Relaxed surfaces of TlMo6S8 (R-3)

Miller indices refer to the conventional cell with roughly a = 9.2 Å, c = 11.6 Å. A slab's termination, or an adsorbate's site, needn't be the most stable one. Unless it was free, the lattice is the bulk crystal's, which may come from another functional.

A (10-11) slab (24 Mo, 32 S and 4 Tl atoms), relaxed in RPBE:
60
Lattice="9.5923 0 0 0 9.6568 0 0 0 28.1906" pbc="T T F"
Tl 9.145 9.532 7.322
S 6.303 0.74 8.147
S 1.486 5.544 8.154
S 4.759 7.379 8.838
S 9.558 2.53 8.874
Mo 4.116 0.026 8.976
Mo 8.9 4.846 8.996
S 3.527 2.406 9.208
S 8.318 7.229 9.208
S 1.956 9.005 9.922
S 6.751 4.151 9.961
Mo 1.542 3.978 10.065
Mo 6.324 8.804 10.074
Mo 5.654 1.758 10.315
Mo 0.879 6.567 10.301
Mo 8.776 3.193 11.081
Mo 3.985 8.044 11.055
Mo 3.265 0.999 11.288
Mo 8.057 5.807 11.31
S 7.668 0.789 11.397
S 2.878 5.623 11.385
S 1.314 2.585 12.162
S 6.114 7.425 12.155
S 4.806 2.454 12.442
S 0.008 7.298 12.403
Mo 5.515 0.158 12.48
Mo 0.72 4.981 12.468
S 8.04 4.251 13.209
S 3.256 9.092 13.214
Tl 0.037 0.058 14.088
Tl 4.759 4.899 14.103
S 6.348 0.706 14.981
S 1.54 5.521 14.976
S 9.583 2.503 15.749
Mo 8.873 4.799 15.71
Mo 4.077 9.632 15.723
S 4.788 7.316 15.787
S 3.482 2.372 16.028
S 8.274 7.188 16.036
S 6.72 4.168 16.794
S 1.919 8.991 16.806
Mo 1.531 3.958 16.902
Mo 6.332 8.806 16.88
Mo 5.613 1.764 17.109
Mo 0.811 6.57 17.135
Mo 8.735 3.199 17.876
Mo 3.917 8.047 17.89
Mo 3.254 0.979 18.126
Mo 8.065 5.81 18.116
S 7.637 0.805 18.229
S 2.84 5.608 18.269
S 1.27 2.551 18.983
S 6.071 7.385 18.983
Mo 5.489 0.111 19.194
Mo 0.68 4.931 19.214
S 4.83 2.427 19.317
S 0.037 7.234 19.353
S 8.085 4.216 20.043
S 3.311 9.07 20.037
Tl 5.244 5.082 20.869

A (10-11) slab with H added as an adsorbate (1 H, 24 Mo, 32 S and 4 Tl atoms), relaxed in RPBE with the first 45 atoms held:
61
Lattice="9.5923 0 0 0 9.6568 0 0 0 28.1906" pbc="T T F"
Tl 9.145 9.532 6.072
S 6.303 0.74 6.897
S 1.486 5.544 6.904
S 9.558 2.53 7.624
S 4.759 7.379 7.588
Mo 4.116 0.026 7.726
Mo 8.9 4.846 7.746
S 3.527 2.406 7.958
S 8.318 7.229 7.958
S 6.751 4.151 8.711
S 1.956 9.005 8.672
Mo 1.542 3.978 8.815
Mo 6.324 8.804 8.824
Mo 5.654 1.758 9.065
Mo 0.879 6.567 9.051
Mo 8.776 3.193 9.831
Mo 3.985 8.044 9.805
Mo 3.265 0.999 10.038
S 7.668 0.789 10.147
S 2.878 5.623 10.135
Mo 8.057 5.807 10.06
S 1.314 2.585 10.912
S 6.114 7.425 10.905
Mo 5.515 0.158 11.23
S 4.806 2.454 11.192
Mo 0.72 4.981 11.218
S 0.008 7.298 11.153
S 8.04 4.251 11.959
S 3.256 9.092 11.964
Tl 0.037 0.058 12.838
Tl 4.759 4.899 12.853
S 6.348 0.706 13.731
S 1.54 5.521 13.726
S 9.583 2.503 14.499
Mo 8.873 4.799 14.46
S 4.788 7.316 14.537
Mo 4.077 9.632 14.473
S 3.482 2.372 14.778
S 8.274 7.188 14.786
S 6.72 4.168 15.544
Mo 6.332 8.806 15.63
S 1.919 8.991 15.556
Mo 1.531 3.958 15.652
Mo 5.613 1.764 15.859
Mo 0.811 6.57 15.885
Mo 8.73 3.206 16.625
Mo 3.934 8.063 16.624
Mo 3.234 1.034 16.813
Mo 8.066 5.811 16.866
S 7.641 0.793 16.97
S 2.846 5.612 17.016
S 1.255 2.54 17.73
S 6.066 7.401 17.748
Mo 5.495 0.146 17.927
Mo 0.683 4.933 17.961
S 4.776 2.437 18.068
S 0.038 7.235 18.105
H 2.43 0.286 18.828
S 8.091 4.211 18.798
S 3.395 8.944 18.921
Tl 5.282 5.059 19.606

A (10-11) slab with H added as an adsorbate (1 H, 24 Mo, 32 S and 4 Tl atoms), relaxed in RPBE with the first 45 atoms held:
61
Lattice="9.5923 0 0 0 9.6568 0 0 0 28.1906" pbc="T T F"
Tl 9.145 9.532 6.072
S 6.303 0.74 6.897
S 1.486 5.544 6.904
S 9.558 2.53 7.624
S 4.759 7.379 7.588
Mo 4.116 0.026 7.726
Mo 8.9 4.846 7.746
S 3.527 2.406 7.958
S 8.318 7.229 7.958
S 6.751 4.151 8.711
S 1.956 9.005 8.672
Mo 1.542 3.978 8.815
Mo 6.324 8.804 8.824
Mo 5.654 1.758 9.065
Mo 0.879 6.567 9.051
Mo 8.776 3.193 9.831
Mo 3.985 8.044 9.805
Mo 3.265 0.999 10.038
S 7.668 0.789 10.147
S 2.878 5.623 10.135
Mo 8.057 5.807 10.06
S 1.314 2.585 10.912
S 6.114 7.425 10.905
Mo 5.515 0.158 11.23
S 4.806 2.454 11.192
Mo 0.72 4.981 11.218
S 0.008 7.298 11.153
S 8.04 4.251 11.959
S 3.256 9.092 11.964
Tl 0.037 0.058 12.838
Tl 4.759 4.899 12.853
S 6.348 0.706 13.731
S 1.54 5.521 13.726
S 9.583 2.503 14.499
Mo 8.873 4.799 14.46
S 4.788 7.316 14.537
Mo 4.077 9.632 14.473
S 3.482 2.372 14.778
S 8.274 7.188 14.786
S 6.72 4.168 15.544
Mo 6.332 8.806 15.63
S 1.919 8.991 15.556
Mo 1.531 3.958 15.652
Mo 5.613 1.764 15.859
Mo 0.811 6.57 15.885
Mo 8.757 3.239 16.634
Mo 3.948 8.043 16.637
S 7.737 0.807 16.859
Mo 3.285 0.972 16.876
Mo 8.07 5.814 16.869
S 2.854 5.609 17.016
S 1.295 2.561 17.741
S 6.087 7.396 17.757
Mo 5.465 0.097 18
Mo 0.702 4.939 17.974
S 4.888 2.412 18.095
S 0.047 7.234 18.116
H 7.468 0.654 18.257
S 8.11 4.228 18.81
S 3.342 9.054 18.806
Tl 5.258 5.084 19.616
